Relaxed structures from a DFT study of a vacancy of Ti next to interstitial H in TiO2 (I41/amd)

They can include metastable forms and reference structures, such as a clean host or a free molecule. Learned potentials proposed many of the starting structures, and made any amorphous part.

A periodic cell (HO108Ti53, charge -3), relaxed in HSE06:
162
Lattice="-3.7593 7.5187 9.5863 -7.5187 3.7593 -9.5863 -13.1577 -1.8797 4.7931" pbc="T T T"
Ti -9.395 3.755 -7.18
O -11.284 3.761 -6.77
O -7.534 3.756 -6.777
O -13.165 3.743 -5.21
O -9.4 3.778 -5.217
Ti -15.065 3.728 -4.796
Ti -11.27 3.731 -4.781
Ti -7.491 3.763 -4.81
O -18.775 1.871 -4.389
O -15.098 1.878 -4.426
O -11.225 1.874 -4.429
O -7.518 1.881 -4.389
O -3.734 1.889 -4.385
O -11.29 5.625 -4.37
O -7.523 5.646 -4.374
O -18.81 3.762 -2.824
O -15.086 3.768 -2.829
O -11.246 3.754 -2.817
O -7.492 3.77 -2.822
O -11.287 7.486 -2.807
Ti -18.768 1.879 -2.395
Ti -7.53 1.886 -2.386
Ti -3.745 1.901 -2.399
Ti -15.045 5.623 -2.411
Ti -11.289 5.615 -2.402
Ti -7.516 5.633 -2.394
Ti -14.938 1.881 -2.327
O -13.161 1.899 -2.318
Ti -11.363 1.878 -2.283
O -16.965 1.846 -2.005
O -9.335 1.88 -2.016
O -5.605 1.888 -1.986
O -16.931 5.644 -1.982
O -13.171 5.613 -1.978
O -9.399 5.635 -1.97
O -11.198 1.894 -0.471
O -15.084 2 -0.481
O -18.815 1.9 -0.428
O -7.479 1.881 -0.433
O -3.744 1.895 -0.426
O -18.805 5.647 -0.425
O -11.293 5.62 -0.411
O -7.52 5.642 -0.419
O -15.056 5.667 -0.429
O -11.284 9.392 -0.406
Ti -16.842 1.897 -0.045
Ti -9.457 1.88 -0.046
Ti -5.64 1.882 -0.018
H -13.784 3.056 0.024
Ti -20.685 5.641 -0.003
Ti -9.41 5.631 0
Ti -16.933 5.65 0.002
Ti -13.18 5.692 0.011
Ti -13.163 9.427 0.009
Ti -9.411 9.397 0
O -9.384 -0.007 0.416
O -5.627 0.001 0.422
O -1.897 0.002 0.417
O -16.938 3.782 0.426
O -9.376 3.767 0.423
O -5.635 3.761 0.425
O -16.922 7.527 0.426
O -13.185 7.533 0.402
O -9.405 7.509 0.419
O -13.173 -0.078 0.471
O -13.298 3.783 0.467
O -16.884 1.895 1.978
O -9.411 1.882 1.981
O -5.639 1.88 1.982
O -1.886 1.882 1.976
O -20.674 5.637 1.975
O -9.398 5.64 1.981
O -5.643 5.638 1.982
O -16.932 5.652 1.98
O -13.105 5.67 1.952
O -16.919 9.401 1.982
O -13.159 9.4 1.973
O -9.42 9.389 1.968
Ti -13.162 0.072 2.275
O -13.176 1.902 2.307
Ti -9.411 0.017 2.396
Ti -5.638 0.008 2.414
Ti -13.157 3.645 2.42
Ti -9.399 3.745 2.394
Ti -16.91 3.754 2.4
Ti -5.635 3.755 2.395
Ti -20.676 7.517 2.401
Ti -16.914 7.519 2.413
Ti -13.155 7.481 2.405
Ti -9.391 7.515 2.395
O -15.029 -0.026 2.813
O -11.283 -0.02 2.804
O -7.523 0.002 2.807
O -18.797 3.768 2.821
O -15.052 3.824 2.843
O -11.267 3.786 2.829
O -7.518 3.761 2.815
O -3.761 3.759 2.814
O -22.555 7.492 2.82
O -18.8 7.521 2.818
O -15.037 7.513 2.819
O -11.27 7.534 2.821
O -7.519 7.523 2.813
O -13.157 -0.042 4.425
O -9.407 0.028 4.357
O -16.926 3.748 4.385
O -9.392 3.75 4.378
O -13.157 3.813 4.42
O -5.64 3.753 4.373
O -20.682 7.487 4.372
O -16.919 7.534 4.381
O -13.148 7.481 4.374
O -9.391 7.523 4.374
Ti -15.01 0.01 4.776
Ti -11.33 -0.011 4.769
Ti -18.796 3.772 4.801
Ti -15.035 3.795 4.805
Ti -11.285 3.772 4.794
Ti -7.522 3.753 4.795
Ti -3.763 3.761 4.812
Ti -11.268 7.534 4.795
Ti -7.507 7.532 4.796
Ti -18.808 7.552 4.808
Ti -15.031 7.57 4.816
O -15.024 1.887 5.213
O -11.292 1.885 5.207
O -7.512 1.883 5.209
O -18.787 5.635 5.217
O -15.066 5.644 5.231
O -11.248 5.644 5.219
O -7.522 5.638 5.213
O -3.759 5.602 5.228
O -15.043 3.762 6.783
O -11.278 3.763 6.773
O -7.525 3.759 6.768
O -18.816 7.512 6.77
O -15.009 7.518 6.778
O -11.251 7.517 6.766
O -7.517 7.52 6.763
Ti -15.046 1.873 7.179
Ti -11.283 1.87 7.172
Ti -18.781 5.647 7.193
Ti -11.276 5.642 7.191
Ti -7.517 5.64 7.183
Ti -3.763 5.645 7.18
Ti -15.051 5.651 7.198
O -13.163 1.883 7.607
O -13.151 5.641 7.612
O -9.396 5.637 7.613
O -5.65 5.624 7.612
O -16.917 5.652 7.61
O -15.039 1.868 9.167
O -18.802 5.612 9.167
O -15.029 5.626 9.174
O -11.273 5.639 9.17
O -7.524 5.647 9.168
Ti -13.163 5.648 9.591
Ti -9.398 5.649 9.594
Ti -16.916 5.695 9.632
O -13.156 3.756 10.008
O -16.915 5.581 11.604
O -13.163 5.633 11.566

A periodic cell (HO108Ti53, charge -3), relaxed in DD-r2SCAN (16.6% exact exchange):
162
Lattice="-3.7584 7.5168 9.5413 -7.5168 3.7584 -9.5413 -13.1544 -1.8792 4.7706" pbc="T T T"
Ti -9.396 3.756 -7.145
O -7.533 3.756 -6.752
O -11.283 3.76 -6.743
O -13.163 3.739 -5.175
O -9.398 3.779 -5.186
Ti -15.063 3.725 -4.771
Ti -11.269 3.728 -4.755
Ti -7.491 3.761 -4.786
O -18.77 1.872 -4.374
O -15.1 1.877 -4.408
O -11.22 1.874 -4.41
O -7.521 1.881 -4.374
O -3.738 1.887 -4.37
O -11.29 5.625 -4.356
O -7.522 5.645 -4.36
O -18.807 3.761 -2.805
O -15.086 3.766 -2.806
O -11.243 3.754 -2.795
O -7.495 3.769 -2.801
O -11.286 7.488 -2.788
Ti -18.764 1.88 -2.382
Ti -7.533 1.886 -2.372
Ti -3.747 1.899 -2.386
Ti -15.044 5.62 -2.399
Ti -11.286 5.616 -2.392
Ti -7.516 5.632 -2.383
Ti -14.939 1.878 -2.31
O -13.161 1.904 -2.312
Ti -11.365 1.879 -2.266
O -16.958 1.849 -2
O -9.342 1.88 -2.008
O -5.609 1.887 -1.982
O -16.928 5.645 -1.978
O -13.169 5.612 -1.976
O -9.398 5.636 -1.968
O -11.205 1.894 -0.454
O -15.077 1.986 -0.467
O -18.81 1.897 -0.418
O -7.483 1.881 -0.422
O -3.746 1.894 -0.417
O -18.802 5.645 -0.417
O -11.29 5.622 -0.403
O -7.519 5.643 -0.41
O -15.053 5.661 -0.419
O -11.284 9.392 -0.398
Ti -16.838 1.895 -0.042
Ti -9.46 1.88 -0.042
Ti -5.642 1.881 -0.017
H -13.738 3.039 0.009
Ti -20.682 5.639 -0.002
Ti -16.93 5.648 0.002
Ti -9.408 5.631 0
Ti -13.176 5.689 0.009
Ti -13.16 9.424 0.009
Ti -9.411 9.397 0
O -9.383 -0.007 0.408
O -5.627 0.001 0.415
O -1.9 0.002 0.409
O -16.934 3.78 0.417
O -9.375 3.767 0.415
O -5.636 3.76 0.417
O -16.919 7.525 0.418
O -13.181 7.531 0.393
O -9.406 7.509 0.411
O -13.172 -0.07 0.454
O -13.276 3.777 0.452
O -13.109 5.665 1.947
O -16.883 1.893 1.976
O -9.41 1.882 1.979
O -5.64 1.88 1.98
O -1.888 1.882 1.973
O -20.671 5.636 1.973
O -9.398 5.639 1.979
O -5.644 5.637 1.979
O -16.931 5.65 1.978
O -16.917 9.399 1.98
O -13.159 9.397 1.971
O -9.42 9.389 1.966
Ti -13.161 0.079 2.258
O -13.177 1.904 2.298
Ti -9.41 0.018 2.386
Ti -5.639 0.008 2.405
Ti -13.155 3.651 2.404
Ti -9.398 3.745 2.383
Ti -16.907 3.753 2.388
Ti -5.636 3.754 2.384
Ti -20.673 7.515 2.39
Ti -16.912 7.517 2.403
Ti -13.155 7.481 2.394
Ti -9.392 7.515 2.384
O -15.029 -0.026 2.791
O -11.283 -0.018 2.782
O -7.522 0.002 2.79
O -18.794 3.767 2.801
O -15.049 3.825 2.82
O -11.267 3.788 2.809
O -7.518 3.761 2.797
O -3.762 3.759 2.794
O -22.552 7.493 2.799
O -18.797 7.52 2.799
O -15.035 7.511 2.8
O -11.271 7.531 2.801
O -7.52 7.522 2.793
O -9.408 0.03 4.345
O -13.156 -0.043 4.405
O -16.922 3.746 4.37
O -9.392 3.747 4.365
O -13.156 3.816 4.403
O -5.641 3.754 4.36
O -20.68 7.483 4.359
O -16.917 7.536 4.369
O -13.148 7.477 4.36
O -9.392 7.523 4.36
Ti -11.33 -0.01 4.744
Ti -15.007 0.009 4.751
Ti -18.793 3.771 4.778
Ti -15.031 3.793 4.781
Ti -11.284 3.771 4.771
Ti -7.521 3.751 4.773
Ti -3.763 3.761 4.79
Ti -18.806 7.55 4.787
Ti -11.268 7.532 4.773
Ti -7.508 7.529 4.774
Ti -15.03 7.568 4.796
O -15.019 1.887 5.179
O -11.295 1.885 5.175
O -7.511 1.881 5.178
O -18.783 5.635 5.186
O -15.066 5.645 5.2
O -11.245 5.643 5.188
O -7.524 5.636 5.182
O -3.759 5.605 5.195
O -11.278 3.762 6.748
O -7.524 3.758 6.744
O -18.814 7.51 6.747
O -11.253 7.516 6.743
O -7.519 7.517 6.739
O -15.04 3.761 6.757
O -15.009 7.516 6.755
Ti -15.044 1.874 7.144
Ti -11.283 1.87 7.138
Ti -3.764 5.648 7.144
Ti -18.779 5.645 7.16
Ti -15.049 5.65 7.164
Ti -11.276 5.641 7.158
Ti -7.517 5.638 7.15
O -13.161 1.883 7.564
O -16.915 5.649 7.567
O -13.15 5.639 7.569
O -9.396 5.635 7.572
O -5.65 5.625 7.57
O -15.037 1.868 9.13
O -18.8 5.61 9.13
O -15.027 5.625 9.138
O -11.272 5.638 9.134
O -7.524 5.644 9.132
Ti -13.162 5.646 9.546
Ti -9.397 5.647 9.55
Ti -16.915 5.697 9.584
O -13.154 3.755 9.954
O -13.161 5.633 11.52
O -16.913 5.588 11.553

A periodic cell (HO108Ti53, charge -3), relaxed in r2SCAN:
162
Lattice="-3.7774 7.5549 9.5809 -7.5549 3.7774 -9.5809 -13.221 -1.8887 4.7904" pbc="T T T"
Ti -9.442 3.775 -7.175
O -11.339 3.779 -6.775
O -7.57 3.775 -6.784
O -13.229 3.758 -5.194
O -9.445 3.8 -5.204
Ti -15.14 3.744 -4.792
Ti -11.325 3.748 -4.775
Ti -7.529 3.78 -4.806
O -18.863 1.881 -4.396
O -15.178 1.887 -4.432
O -11.275 1.884 -4.434
O -7.559 1.891 -4.395
O -3.753 1.898 -4.392
O -11.347 5.653 -4.376
O -7.559 5.673 -4.381
O -18.9 3.779 -2.812
O -15.164 3.783 -2.815
O -11.299 3.772 -2.803
O -7.533 3.787 -2.809
O -11.344 7.526 -2.795
Ti -18.859 1.889 -2.392
Ti -7.571 1.896 -2.381
Ti -3.766 1.908 -2.396
Ti -15.12 5.648 -2.41
Ti -11.343 5.644 -2.401
Ti -7.554 5.66 -2.393
Ti -15.015 1.888 -2.318
O -13.227 1.911 -2.326
Ti -11.421 1.889 -2.272
O -17.042 1.856 -2.009
O -9.39 1.89 -2.018
O -5.638 1.897 -1.994
O -13.236 5.639 -1.987
O -17.014 5.675 -1.99
O -9.446 5.666 -1.978
O -11.267 1.904 -0.451
O -15.147 2.002 -0.465
O -18.903 1.907 -0.416
O -7.521 1.889 -0.42
O -3.765 1.904 -0.416
O -11.348 5.646 -0.401
O -18.897 5.673 -0.415
O -15.129 5.689 -0.418
O -7.557 5.671 -0.407
O -11.341 9.439 -0.397
Ti -16.925 1.905 -0.042
Ti -9.506 1.889 -0.041
Ti -5.67 1.891 -0.017
H -13.841 3.059 0.016
Ti -20.787 5.668 -0.003
Ti -17.017 5.677 0.002
Ti -13.244 5.717 0.009
Ti -9.457 5.66 0
Ti -9.459 9.444 -0.001
Ti -13.227 9.473 0.009
O -13.239 -0.065 0.45
O -9.431 -0.005 0.406
O -5.654 0.001 0.413
O -1.911 0.002 0.407
O -17.019 3.798 0.416
O -9.421 3.784 0.414
O -5.664 3.778 0.415
O -9.454 7.547 0.409
O -17.004 7.563 0.417
O -13.25 7.568 0.391
O -13.352 3.793 0.453
O -16.968 1.903 1.988
O -9.457 1.892 1.991
O -5.668 1.889 1.992
O -1.897 1.891 1.985
O -20.776 5.664 1.984
O -17.018 5.678 1.989
O -13.17 5.692 1.958
O -9.446 5.667 1.991
O -5.673 5.665 1.991
O -17.002 9.446 1.992
O -13.224 9.444 1.983
O -9.467 9.437 1.977
Ti -13.228 0.081 2.264
O -13.245 1.912 2.309
Ti -9.457 0.017 2.396
Ti -5.666 0.007 2.415
Ti -13.22 3.673 2.413
Ti -16.992 3.772 2.399
Ti -9.445 3.764 2.393
Ti -5.663 3.772 2.394
Ti -13.221 7.519 2.404
Ti -20.777 7.553 2.4
Ti -16.997 7.555 2.413
Ti -9.439 7.552 2.394
O -15.104 -0.028 2.8
O -11.341 -0.018 2.791
O -7.56 0.001 2.797
O -18.889 3.786 2.81
O -15.124 3.847 2.828
O -11.325 3.807 2.816
O -7.556 3.78 2.805
O -3.781 3.779 2.802
O -22.667 7.532 2.807
O -15.11 7.547 2.807
O -18.892 7.558 2.807
O -11.328 7.571 2.809
O -7.557 7.56 2.802
O -13.223 -0.045 4.429
O -9.456 0.032 4.365
O -17.007 3.763 4.391
O -13.222 3.837 4.425
O -9.439 3.764 4.386
O -5.669 3.772 4.381
O -20.784 7.518 4.38
O -13.214 7.513 4.382
O -17.002 7.575 4.39
O -9.438 7.562 4.382
Ti -15.083 0.01 4.771
Ti -11.388 -0.01 4.763
Ti -18.889 3.79 4.798
Ti -15.108 3.814 4.801
Ti -11.342 3.79 4.791
Ti -7.559 3.77 4.793
Ti -3.782 3.78 4.81
Ti -18.901 7.589 4.807
Ti -15.106 7.608 4.817
Ti -11.325 7.571 4.793
Ti -7.546 7.567 4.794
O -15.094 1.897 5.197
O -11.352 1.894 5.193
O -7.548 1.89 5.197
O -3.777 5.633 5.213
O -18.876 5.663 5.204
O -15.144 5.673 5.219
O -11.299 5.672 5.206
O -7.562 5.665 5.2
O -15.116 3.78 6.789
O -11.336 3.781 6.779
O -7.562 3.777 6.775
O -18.91 7.55 6.778
O -15.083 7.556 6.786
O -11.311 7.555 6.774
O -7.558 7.556 6.769
Ti -15.119 1.882 7.173
Ti -11.34 1.879 7.167
Ti -18.874 5.673 7.189
Ti -15.124 5.677 7.194
Ti -11.332 5.669 7.187
Ti -7.554 5.666 7.18
Ti -3.783 5.677 7.173
O -13.228 1.893 7.593
O -17 5.678 7.595
O -13.216 5.668 7.598
O -9.443 5.664 7.6
O -5.678 5.655 7.597
O -15.113 1.876 9.171
O -18.894 5.637 9.172
O -15.104 5.654 9.18
O -11.33 5.666 9.176
O -7.562 5.671 9.172
Ti -17 5.725 9.623
Ti -13.228 5.675 9.586
Ti -9.445 5.676 9.59
O -13.221 3.774 9.992
O -16.998 5.618 11.602
O -13.228 5.662 11.57
